Relaxed structures from a DFT study of interstitial H in amorphous In-Ga-Zn oxide (In:Ga:Zn = 3:1:1)

They can include metastable forms and reference structures, such as a clean host or a free molecule. Learned potentials proposed many of the starting structures, and made any amorphous part.

A periodic cell (Ga14HIn42O98Zn14, charge +1), relaxed in r2SCAN:
169
Lattice="12.9117 0 0 0 12.9117 0 0 0 12.9117" pbc="T T T"
O 7.891 2.877 0.036
O 0.648 3.431 0.034
O 2.453 5.469 0.06
O 10.63 3.131 0.176
O 12.334 5.994 0.239
O 10.079 7.949 0.2
O 2.137 8.295 0.474
In 12.089 1.756 0.621
O 9.005 5.653 0.75
O 4.872 8.942 0.731
O 10.891 12.777 0.673
In 6.085 11.296 0.831
O 7.979 12.496 0.766
Zn 8.609 9.133 0.895
In 3.696 6.946 1.107
O 3.858 11.533 1.067
O 0.806 0.544 1.203
O 12.057 9.545 1.268
In 3.916 0.76 1.421
In 7.006 1.597 1.488
In 0.888 5.185 1.5
Ga 7.255 6.235 1.512
In 12.731 11.584 1.459
In 10.898 6.494 1.607
O 3.036 2.724 1.733
In 9.262 3.762 1.689
Zn 0.847 8.622 1.887
O 5.462 6.449 2.144
O 5.751 0.206 2.321
O 9.345 10.286 2.277
In 9.515 12.481 2.338
O 7.665 7.904 2.383
O 8.933 1.76 2.529
O 5.932 3.262 2.562
O 10.927 4.636 2.576
O 0.301 6.964 2.734
O 2.905 5.795 2.791
In 5.602 8.593 2.81
O 1.11 10.418 2.842
Zn 2.987 11.065 2.786
O 7.906 5.054 2.907
O 6.392 10.534 2.879
In 4.07 4.055 3.046
O 12.187 1.852 3.101
In 1.469 1.965 3.078
Zn 10.979 9.612 3.071
O 2.839 0.133 3.179
O 11.396 11.737 3.18
O 0.911 4.09 3.333
O 3.683 9.306 3.292
O 10.352 7.467 3.356
Zn 8.108 10.234 3.775
Zn 6.216 12.269 3.959
Ga 6.757 4.146 4.07
In 11.866 3.787 4.178
In 8.475 7.181 4.225
O 8.255 12.207 4.227
In 1.503 6.149 4.342
Zn 9.146 2.185 4.4
O 3.254 2.654 4.488
In 12.073 0.19 4.56
O 11.848 9.04 4.766
O 7.288 2.552 4.891
O 5.099 4.73 4.949
Ga 11.468 7.26 4.872
In 0.707 10.061 4.891
O 1.061 0.935 5.058
O 5.618 8.278 5.126
In 3.21 0.535 5.231
O 12.434 5.754 5.219
O 10.004 3.693 5.294
In 3.719 9.127 5.337
O 8.295 9.075 5.292
O 7.553 5.726 5.381
O 1.833 8.075 5.386
O 5.031 12.495 5.41
O 10.351 0.985 5.46
O 2.519 10.883 5.631
Zn 5.741 6.391 5.795
O 12.612 11.584 5.946
O 10.02 7.171 6.093
In 9.101 12.406 6.149
O 12.497 3.079 6.16
In 3.564 3.718 6.274
O 2.221 5.409 6.269
Ga 7.037 2.219 6.646
Zn 6.687 9.239 6.63
Ga 0.776 1.839 6.678
In 9.126 5.111 6.651
Ga 9.611 8.886 6.854
O 9.967 10.764 6.935
O 2.598 1.909 7.004
Zn 10.572 2.51 6.971
O 7.561 0.442 7.183
O 5.314 1.882 7.222
In 12.86 4.924 7.234
In 2.084 7.308 7.413
Ga 2.478 10.734 7.514
In 5.442 12.531 7.454
O 8.028 3.415 7.568
O 5.694 6.988 7.625
O 3.384 9.072 7.567
O 10.85 4.433 7.822
O 0.106 6.954 7.801
O 5.951 10.554 7.832
In 11.913 10.993 7.793
O 3.342 12.28 7.894
O 8.154 8.908 8
O 0.241 0.945 8.205
O 4.414 4.194 8.151
O 10.057 1.153 8.322
O 0.929 10.232 8.348
O 10.941 8.969 8.491
O 8.687 5.803 8.599
O 0.974 3.8 8.652
Ga 4.719 5.885 8.753
In 2.206 0.852 8.908
Ga 5.042 2.607 8.92
In 7.294 7.353 9.092
H 1.478 4.443 9.172
O 3.205 6.831 9.184
In 8.106 0.744 9.302
Zn 7.449 4.27 9.276
Ga 10.156 4.731 9.504
Zn 3.995 8.704 9.472
O 5.985 12.855 9.542
In 12.158 7.473 9.608
O 11.829 11.742 9.722
In 11.608 1.049 9.774
O 3.736 1.833 9.902
O 6.654 2.535 9.878
O 6.138 5.647 9.921
In 9.536 9.779 9.853
In 6.36 10.771 9.963
O 8.36 11.54 10.107
O 5.815 8.732 10.245
O 11.134 3.279 10.422
O 0.692 6.073 10.51
In 0.742 10.646 10.468
O 2.116 12.398 10.498
O 10.869 6.097 10.563
O 8.565 8.074 10.585
O 2.552 9.25 10.737
O 8.776 4.385 10.824
O 9.356 1.119 11.012
In 4.414 0.226 11.128
O 12.53 8.893 11.111
In 2.174 7.135 11.429
O 12.726 1.047 11.547
In 12.395 4.638 11.556
O 4.958 11.161 11.587
Ga 9.453 2.862 11.699
Zn 6.24 2.705 11.835
Zn 5.421 5.564 11.751
In 9.05 6.485 11.769
O 10.196 10.371 11.788
O 4.295 7.129 11.887
O 4.71 3.85 11.983
In 9.373 12.222 12.116
Ga 1.332 0.167 12.163
Ga 5.953 8.379 12.173
O 2.897 1.157 12.438
Ga 11.361 9.152 12.518
In 2.798 3.338 12.606
O 6.89 6.734 12.569
In 3.185 10.07 12.623
O 1.101 11.202 12.581
O 5.574 1.06 12.732
O 7.191 9.771 12.675

A periodic cell (Ga14HIn42O98Zn14, charge +1), relaxed in HSE06:
169
Lattice="12.9117 0 0 0 12.9117 0 0 0 12.9117" pbc="T T T"
O 7.878 2.879 0.041
O 2.442 5.474 0.094
O 10.602 3.085 0.191
O 10.093 7.952 0.208
O 12.292 5.948 0.256
In 12.087 1.745 0.536
O 2.15 8.303 0.484
O 4.87 8.957 0.72
O 10.888 12.769 0.656
O 9.009 5.657 0.757
In 6.082 11.276 0.84
O 7.983 12.48 0.762
Zn 8.612 9.116 0.93
In 3.685 6.944 1.122
O 3.855 11.536 1.062
O 0.774 0.568 1.194
O 12.063 9.577 1.252
In 3.92 0.764 1.417
In 7.008 1.572 1.465
In 0.869 5.182 1.492
Ga 7.247 6.23 1.526
In 12.732 11.606 1.455
In 10.873 6.469 1.619
O 3.004 2.708 1.736
In 9.247 3.746 1.683
Zn 0.843 8.636 1.883
O 5.454 6.496 2.136
O 5.753 0.181 2.289
O 9.35 10.292 2.297
In 9.524 12.485 2.325
O 7.67 7.885 2.415
O 8.919 1.741 2.527
O 5.854 3.178 2.57
O 10.883 4.623 2.604
O 0.325 6.958 2.713
O 7.836 4.962 2.843
O 2.928 5.789 2.818
In 5.595 8.594 2.807
O 1.102 10.437 2.842
Zn 2.986 11.071 2.785
O 6.383 10.523 2.882
In 1.439 1.954 3.069
In 4.03 4.031 3.051
Zn 11.004 9.638 3.056
O 2.839 0.158 3.172
O 12.195 1.845 3.175
O 11.403 11.773 3.173
O 0.892 4.093 3.304
O 3.686 9.305 3.287
O 10.355 7.451 3.362
Zn 8.098 10.25 3.777
Ga 6.719 4.071 4.024
Zn 6.208 12.281 3.95
In 11.865 3.784 4.18
O 8.249 12.21 4.226
In 1.499 6.15 4.327
In 8.494 7.243 4.26
Zn 9.159 2.166 4.402
O 3.22 2.682 4.502
In 12.081 0.185 4.591
O 11.88 9.037 4.722
O 7.301 2.533 4.894
O 5.122 4.703 4.94
Ga 11.469 7.273 4.874
In 0.713 10.068 4.886
O 1.078 0.921 5.083
O 5.598 8.269 5.128
In 3.23 0.595 5.208
O 12.438 5.768 5.217
O 10.015 3.674 5.31
O 7.604 5.751 5.342
In 3.696 9.085 5.32
O 8.279 9.104 5.315
O 1.824 8.058 5.383
O 5.024 12.534 5.406
O 10.35 0.956 5.482
O 2.522 10.833 5.628
Zn 5.782 6.371 5.77
O 12.607 11.562 5.954
O 10.032 7.208 6.101
In 9.094 12.381 6.133
O 12.519 3.099 6.164
O 2.248 5.43 6.239
In 3.556 3.748 6.275
Ga 7.05 2.201 6.648
In 9.111 5.094 6.645
Ga 0.807 1.868 6.676
Zn 6.66 9.214 6.652
Ga 9.596 8.899 6.876
O 9.977 10.763 6.929
O 2.623 1.932 7.008
Zn 10.576 2.51 6.974
O 7.591 0.431 7.192
O 5.341 1.849 7.23
In 12.824 4.948 7.228
In 2.088 7.289 7.405
In 5.44 12.528 7.447
Ga 2.485 10.707 7.502
O 8.013 3.421 7.556
O 5.734 6.966 7.613
O 3.38 9.045 7.563
O 10.837 4.445 7.822
O 0.118 6.963 7.823
O 5.948 10.563 7.834
In 11.917 10.961 7.801
O 3.346 12.255 7.879
O 8.147 8.903 8.025
O 4.455 4.182 8.124
O 0.286 1.012 8.222
O 10.07 1.19 8.366
O 0.939 10.232 8.355
O 10.926 8.986 8.52
O 8.684 5.793 8.59
O 0.983 3.915 8.652
Ga 4.737 5.874 8.729
In 2.238 0.82 8.891
Ga 5.051 2.59 8.909
In 7.299 7.333 9.099
H 1.423 4.585 9.187
O 3.223 6.809 9.155
In 8.113 0.726 9.307
Zn 7.454 4.264 9.279
Ga 10.161 4.742 9.508
Zn 3.989 8.676 9.482
O 5.994 12.853 9.533
In 12.167 7.495 9.618
In 11.645 1.048 9.749
O 11.883 11.769 9.694
O 3.752 1.805 9.886
O 6.65 2.537 9.879
O 6.134 5.646 9.918
In 9.496 9.751 9.87
In 6.343 10.777 9.953
O 8.345 11.518 10.108
O 5.816 8.739 10.26
O 11.145 3.303 10.441
O 0.698 6.121 10.545
O 10.874 6.116 10.55
In 0.755 10.655 10.466
O 2.131 12.393 10.493
O 8.554 8.043 10.595
O 8.787 4.391 10.828
O 2.559 9.248 10.756
O 9.317 1.113 11.027
In 4.431 0.234 11.136
O 12.528 8.916 11.11
O 12.74 1.034 11.52
In 12.41 4.661 11.536
In 2.179 7.154 11.464
O 4.975 11.179 11.59
Ga 9.441 2.858 11.697
Zn 5.407 5.573 11.742
Zn 6.222 2.721 11.835
In 9.063 6.481 11.786
O 10.195 10.379 11.765
O 4.279 7.127 11.905
O 4.685 3.86 11.994
Ga 1.35 0.165 12.147
In 9.366 12.217 12.113
Ga 5.963 8.378 12.185
O 2.901 1.157 12.438
Ga 11.355 9.169 12.514
In 2.79 3.34 12.622
O 6.886 6.729 12.586
In 3.2 10.072 12.625
O 1.107 11.219 12.578
O 5.565 1.077 12.732
O 7.196 9.757 12.71
O 0.649 3.435 12.898

A periodic cell (Ga14HIn42O98Zn14, charge -1), relaxed in r2SCAN:
169
Lattice="12.9117 0 0 0 12.9117 0 0 0 12.9117" pbc="T T T"
O 7.905 2.863 0.006
O 2.391 5.492 0.021
O 10.65 3.106 0.117
O 12.327 5.89 0.164
O 10.098 7.941 0.299
O 0.578 3.309 0.411
O 2.127 8.341 0.514
O 10.882 12.744 0.731
In 12.052 1.693 0.799
O 8.999 5.641 0.798
O 4.882 8.842 0.846
O 8.003 12.467 0.788
In 6.087 11.297 0.862
Zn 8.549 9.029 1.023
In 3.67 6.926 1.067
O 3.851 11.517 1.164
O 0.843 0.505 1.266
O 12.049 9.565 1.323
In 3.949 0.818 1.426
In 7.055 1.521 1.43
Ga 7.151 6.065 1.442
In 0.901 5.176 1.506
In 12.781 11.568 1.497
O 3.066 2.804 1.661
In 9.255 3.734 1.661
In 10.978 6.479 1.652
O 5.327 5.869 1.843
Zn 0.856 8.627 1.928
O 5.781 0.137 2.28
O 7.422 7.749 2.374
O 9.281 10.226 2.381
In 9.511 12.429 2.394
O 8.986 1.725 2.511
O 5.942 3.006 2.512
O 10.92 4.586 2.541
O 0.154 6.96 2.677
In 4.183 4.186 2.832
O 2.801 5.868 2.799
O 7.861 4.919 2.884
In 5.539 8.72 2.878
O 1.12 10.427 2.893
O 6.443 10.57 2.94
Zn 3.002 11.122 2.933
In 1.531 2.058 3.047
O 12.209 1.819 3.114
Zn 10.979 9.654 3.084
O 2.918 0.23 3.222
O 11.404 11.73 3.21
O 0.841 4.116 3.385
O 10.2 7.448 3.36
O 3.604 9.285 3.369
Zn 8.099 10.26 3.947
Ga 6.749 3.912 3.971
Zn 6.246 12.326 3.979
In 11.804 3.728 4.159
In 8.324 7.176 4.211
In 1.366 6.082 4.344
O 8.295 12.225 4.307
Zn 9.169 2.111 4.397
O 3.249 2.824 4.447
In 12.168 0.157 4.577
O 5.209 4.65 4.732
O 11.823 9.046 4.739
O 7.311 2.404 4.907
Ga 11.313 7.309 4.853
In 0.732 9.978 4.931
O 5.64 8.238 5.01
O 1.133 0.979 5.064
O 12.232 5.777 5.13
In 3.36 0.829 5.23
O 9.969 3.655 5.305
O 10.427 0.962 5.445
O 7.574 5.718 5.411
O 1.699 7.925 5.448
In 3.665 8.834 5.405
O 8.242 9.02 5.396
O 5.045 12.572 5.405
O 2.562 10.669 5.642
Zn 5.732 6.363 5.709
O 12.712 11.575 5.969
O 12.437 3.045 6.173
In 3.575 4.024 6.192
O 10.046 7.195 6.223
O 1.702 5.082 6.292
In 9.178 12.447 6.256
Ga 0.834 1.902 6.642
O 3.968 6.242 6.573
Ga 7.034 2.175 6.677
In 9.094 5.096 6.667
Zn 6.611 9.06 6.807
Ga 9.585 8.908 6.887
O 10.067 10.742 6.862
O 2.62 2.101 7.043
Zn 10.568 2.446 6.976
In 12.652 4.989 7.051
O 7.567 0.399 7.224
O 5.338 1.783 7.26
In 2.196 7.071 7.446
Ga 2.537 10.656 7.508
In 5.433 12.482 7.458
O 8.004 3.413 7.573
O 6.131 7.25 7.604
O 3.399 8.99 7.627
O 10.842 4.344 7.834
In 11.973 10.948 7.796
O 3.313 12.28 7.828
O 5.934 10.523 7.881
O 4.576 4.191 8.079
O 0.285 6.636 8.171
O 8.285 9.061 8.188
O 10.047 1.043 8.284
O 0.289 1.195 8.277
Ga 4.842 6.026 8.38
O 0.973 10.243 8.382
O 11.054 8.995 8.528
O 8.797 5.793 8.64
In 2.255 0.856 8.885
Ga 5.064 2.628 8.905
In 7.444 7.38 9.22
In 8.063 0.719 9.336
Zn 7.448 4.292 9.291
O 3.332 6.758 9.251
Ga 10.208 4.738 9.528
Zn 4.022 8.628 9.562
O 5.963 12.816 9.569
In 12.178 7.561 9.696
O 11.865 11.767 9.705
In 11.607 1.025 9.796
O 6.148 5.699 9.774
O 3.782 1.816 9.89
O 6.688 2.525 9.89
In 9.593 9.824 9.857
In 6.365 10.758 10.003
H 1.692 4.496 10.165
O 8.359 11.55 10.163
O 5.894 8.732 10.32
O 11.079 3.17 10.364
In 0.806 10.667 10.488
O 2.104 12.45 10.505
O 11.099 5.979 10.595
O 8.811 8.03 10.635
O 1.31 3.802 10.72
O 2.626 9.376 10.774
O 8.818 4.415 10.85
O 9.351 1.091 11.01
In 4.416 0.227 11.149
O 12.538 8.952 11.209
In 2.057 7.2 11.392
Zn 5.286 5.618 11.533
O 12.678 1.07 11.633
Ga 9.421 2.831 11.672
In 12.33 4.254 11.75
O 5.014 11.182 11.696
Zn 6.189 2.77 11.849
In 9.138 6.439 11.835
O 10.212 10.394 11.808
O 4.659 3.884 11.886
O 4.271 7.21 11.886
In 9.383 12.224 12.14
Ga 1.314 0.201 12.195
Ga 5.955 8.332 12.233
In 2.681 3.36 12.427
O 2.898 1.156 12.452
O 6.913 6.695 12.508
Ga 11.331 9.18 12.586
O 1.107 11.229 12.597
O 5.586 1.089 12.723
In 3.182 10.093 12.702
O 7.185 9.717 12.777

A periodic cell (Ga14HIn42O98Zn14, charge -1), relaxed in HSE06:
169
Lattice="12.9117 0 0 0 12.9117 0 0 0 12.9117" pbc="T T T"
O 10.633 3.088 0.122
O 2.371 5.482 0.067
O 12.288 5.864 0.193
O 10.104 7.946 0.317
O 0.555 3.313 0.415
O 2.114 8.343 0.529
O 10.88 12.748 0.72
In 12.044 1.694 0.784
O 8.995 5.652 0.816
In 6.087 11.298 0.849
O 8.013 12.461 0.769
O 4.855 8.789 0.864
In 3.655 6.909 1.044
Zn 8.543 9.013 1.051
O 3.854 11.514 1.144
O 0.825 0.527 1.275
O 12.052 9.6 1.322
In 3.972 0.853 1.42
In 7.062 1.503 1.389
In 0.875 5.174 1.517
Ga 7.122 6.036 1.464
In 12.791 11.588 1.5
In 9.251 3.723 1.646
O 3.033 2.81 1.661
In 10.95 6.466 1.671
O 5.289 5.82 1.809
Zn 0.841 8.636 1.939
O 5.793 0.111 2.235
O 7.393 7.71 2.421
O 9.285 10.23 2.396
In 9.513 12.431 2.371
O 8.972 1.709 2.5
O 5.831 2.887 2.491
O 10.879 4.584 2.571
O 0.145 6.956 2.673
In 4.147 4.196 2.818
O 7.785 4.781 2.81
O 2.799 5.884 2.819
In 5.526 8.734 2.882
O 1.114 10.448 2.906
O 6.435 10.569 2.934
Zn 3.001 11.14 2.911
In 1.507 2.06 3.026
O 12.203 1.828 3.129
Zn 10.999 9.685 3.08
O 2.931 0.259 3.198
O 11.402 11.767 3.2
O 0.826 4.122 3.377
O 10.197 7.457 3.37
O 3.62 9.33 3.398
Ga 6.691 3.784 3.896
Zn 8.086 10.285 3.939
Zn 6.229 12.339 3.959
In 11.804 3.733 4.163
In 1.364 6.086 4.341
In 8.34 7.28 4.263
O 8.293 12.234 4.293
Zn 9.185 2.098 4.391
O 3.227 2.854 4.438
In 12.166 0.161 4.591
O 5.236 4.61 4.701
O 11.868 9.048 4.704
Ga 11.326 7.328 4.848
O 7.319 2.359 4.894
In 0.745 10.001 4.944
O 5.626 8.23 4.998
O 1.13 0.98 5.051
O 12.233 5.79 5.123
In 3.373 0.871 5.187
O 9.984 3.635 5.32
O 7.629 5.774 5.379
O 1.723 7.911 5.439
In 3.663 8.833 5.411
O 8.24 9.082 5.427
O 5.034 12.602 5.397
O 10.425 0.939 5.461
Zn 5.758 6.337 5.659
O 2.554 10.649 5.686
O 12.685 11.567 5.979
O 12.461 3.062 6.18
In 3.583 4.034 6.172
O 10.059 7.243 6.213
In 9.177 12.41 6.219
O 1.706 5.076 6.284
O 3.994 6.205 6.53
Ga 0.863 1.919 6.628
Ga 7.062 2.155 6.67
In 9.088 5.089 6.654
Zn 6.614 9.043 6.821
Ga 9.607 8.918 6.935
O 10.077 10.748 6.896
O 2.66 2.058 7.003
Zn 10.582 2.457 6.987
In 12.652 5.016 7.038
O 7.62 0.391 7.224
O 5.38 1.749 7.261
In 2.225 7.043 7.432
O 7.999 3.424 7.543
Ga 2.557 10.611 7.548
In 5.438 12.478 7.45
O 6.159 7.224 7.584
O 3.407 8.951 7.633
O 10.854 4.378 7.83
In 11.982 10.938 7.828
O 5.976 10.54 7.864
O 3.353 12.216 7.894
O 4.613 4.161 8.032
O 0.285 6.68 8.11
O 8.299 9.035 8.219
O 10.078 1.099 8.335
O 0.342 1.243 8.281
Ga 4.868 6 8.332
O 0.978 10.254 8.41
O 8.796 5.784 8.624
O 11.068 8.998 8.582
In 2.285 0.82 8.862
Ga 5.082 2.608 8.885
O 3.37 6.702 9.194
In 7.436 7.357 9.221
In 8.086 0.691 9.332
Zn 7.465 4.285 9.283
Ga 10.225 4.774 9.525
O 5.991 12.812 9.558
In 12.298 7.553 9.749
Zn 3.986 8.533 9.666
O 11.92 11.82 9.698
In 11.658 1.057 9.784
O 6.148 5.687 9.758
O 3.803 1.784 9.86
O 6.695 2.529 9.878
In 9.579 9.772 9.893
In 6.361 10.755 9.984
H 1.681 4.556 10.22
O 8.363 11.524 10.155
O 5.894 8.738 10.338
O 11.09 3.196 10.379
In 0.814 10.697 10.505
O 2.106 12.475 10.517
O 11.106 6.012 10.589
O 1.307 3.842 10.746
O 8.762 8.001 10.662
O 8.837 4.432 10.849
O 2.626 9.429 10.804
O 9.315 1.096 11.02
In 4.425 0.227 11.146
O 12.483 9.043 11.206
In 1.922 7.202 11.437
Zn 5.232 5.63 11.491
O 12.685 1.085 11.635
Ga 9.417 2.838 11.661
O 5.05 11.205 11.694
Zn 6.171 2.787 11.832
In 12.327 4.265 11.759
O 10.153 10.39 11.83
O 4.628 3.89 11.873
In 9.133 6.434 11.857
O 4.226 7.224 11.855
In 9.388 12.238 12.126
Ga 1.324 0.223 12.198
Ga 5.949 8.312 12.247
In 2.667 3.373 12.441
O 2.908 1.171 12.459
O 6.888 6.677 12.534
Ga 11.309 9.209 12.601
O 1.107 11.264 12.611
O 5.579 1.105 12.709
In 3.178 10.083 12.714
O 7.152 9.688 12.837
O 7.894 2.87 12.908

A periodic cell (Ga14HIn42O98Zn14, charge -1), relaxed in r2SCAN:
169
Lattice="12.9117 0 0 0 12.9117 0 0 0 12.9117" pbc="T T T"
O 7.897 2.818 0.029
O 2.452 5.44 0.027
O 10.638 3.043 0.193
O 12.166 5.672 0.336
O 10.131 7.895 0.297
O 2.225 8.281 0.517
In 12.164 1.731 0.574
Zn 8.879 9.414 0.574
O 10.924 12.817 0.734
O 8.962 5.589 0.802
O 8.018 12.477 0.769
O 4.957 8.835 0.85
In 6.087 11.26 0.875
In 3.729 6.905 1.129
O 0.846 0.492 1.178
O 3.822 11.469 1.159
O 11.991 9.641 1.415
In 3.919 0.734 1.467
In 7.035 1.493 1.468
In 0.907 5.165 1.454
Ga 7.159 6 1.497
In 12.725 11.595 1.504
O 5.319 5.628 1.648
O 3.044 2.738 1.718
In 9.253 3.681 1.692
In 10.876 6.449 1.718
Zn 0.789 8.612 1.782
O 5.761 0.077 2.274
O 9.265 10.274 2.302
In 9.527 12.466 2.386
O 7.269 7.577 2.544
O 8.953 1.696 2.564
O 5.885 2.887 2.619
O 0.196 6.941 2.631
O 10.815 4.586 2.668
O 2.86 5.842 2.828
O 1.129 10.425 2.844
In 4.184 4.133 2.878
O 7.827 4.786 2.887
In 5.563 8.711 2.924
O 6.426 10.56 2.937
Zn 2.988 11.065 2.925
Zn 10.918 9.644 3.095
O 12.299 1.796 3.169
In 1.559 2.025 3.183
O 11.377 11.756 3.241
O 2.898 0.19 3.277
O 0.843 4.108 3.303
O 3.614 9.22 3.337
O 10.161 7.483 3.381
Zn 8.117 10.234 3.865
Ga 6.725 3.867 4.033
Zn 6.23 12.302 3.989
In 11.815 3.696 4.167
In 1.349 6.099 4.296
In 8.307 7.2 4.312
O 8.259 12.218 4.258
Zn 9.159 2.122 4.433
O 3.23 2.756 4.521
In 12.173 0.146 4.62
O 5.172 4.63 4.768
O 11.795 9.032 4.753
Ga 11.27 7.304 4.878
In 0.718 9.934 4.85
O 7.303 2.369 4.973
O 12.213 5.773 5.076
O 5.621 8.261 5.107
O 1.149 0.943 5.179
In 3.35 0.732 5.333
O 9.969 3.637 5.36
O 7.523 5.662 5.412
O 1.717 7.922 5.397
In 3.65 8.834 5.384
O 8.227 9.069 5.369
O 10.422 0.951 5.47
O 5.089 12.541 5.456
O 2.555 10.671 5.553
Zn 5.713 6.357 5.776
O 12.746 11.526 5.941
O 12.438 3.063 6.197
In 3.551 4.014 6.242
O 9.934 7.165 6.176
In 9.114 12.427 6.169
O 1.678 5.084 6.261
O 3.95 6.201 6.642
Ga 0.829 1.935 6.705
Ga 7.02 2.144 6.739
In 9.054 5.089 6.683
O 10.033 10.762 6.763
Ga 9.541 8.923 6.922
Zn 6.571 9.068 6.859
Zn 10.552 2.478 6.979
In 12.627 5.045 7.011
O 2.595 2.167 7.144
O 7.578 0.364 7.266
O 5.327 1.734 7.327
In 2.183 7.068 7.427
Ga 2.488 10.697 7.41
In 5.464 12.437 7.524
O 7.977 3.409 7.606
O 3.324 9.019 7.596
O 6.086 7.225 7.667
In 11.914 10.889 7.715
O 3.277 12.341 7.657
O 0.154 6.897 7.829
O 10.847 4.414 7.853
O 5.805 10.469 8.015
O 4.571 4.177 8.141
O 8.175 9.079 8.133
O 0.285 1.182 8.323
O 10.028 1.16 8.322
O 10.96 8.945 8.345
O 0.953 10.354 8.345
Ga 4.835 6.011 8.463
O 8.75 5.786 8.655
In 2.257 0.795 8.885
Ga 5.044 2.611 8.955
In 7.472 7.422 9.235
Zn 7.413 4.284 9.314
O 3.323 6.823 9.275
In 8.116 0.702 9.367
Ga 10.153 4.729 9.543
Zn 4.067 8.726 9.455
In 12.15 7.442 9.581
O 11.627 11.694 9.64
O 6.056 12.753 9.642
In 11.565 1.011 9.775
O 6.16 5.703 9.835
O 3.769 1.751 9.919
O 6.685 2.485 9.902
In 9.956 9.88 10.032
In 6.524 10.693 10.094
O 8.506 11.526 10.224
O 5.872 8.712 10.339
O 11.213 3.274 10.383
In 0.789 10.603 10.438
O 0.685 6.09 10.527
O 2.133 12.345 10.466
O 10.897 6.077 10.593
O 8.819 8.154 10.648
O 12.135 9.163 10.74
O 2.553 9.216 10.752
O 8.8 4.351 10.853
O 9.441 1.119 11.017
In 4.47 0.177 11.166
In 2.312 7.052 11.341
O 12.728 0.932 11.521
In 12.419 4.609 11.54
Zn 5.427 5.561 11.647
Ga 9.445 2.842 11.73
O 4.961 11.116 11.68
Zn 6.238 2.705 11.848
O 4.687 3.823 11.8
In 9.108 6.511 11.865
O 4.347 7.129 11.939
O 10.22 10.31 12.144
Ga 1.359 0.094 12.16
Ga 5.995 8.328 12.242
In 9.468 12.248 12.163
O 2.926 1.079 12.454
O 6.955 6.714 12.528
In 2.843 3.293 12.569
Ga 11.61 8.929 12.611
O 1.089 11.132 12.55
H 12.839 7.916 12.742
O 7.187 9.795 12.656
In 3.187 10.035 12.671
O 5.578 1.068 12.75
O 0.71 3.348 12.85
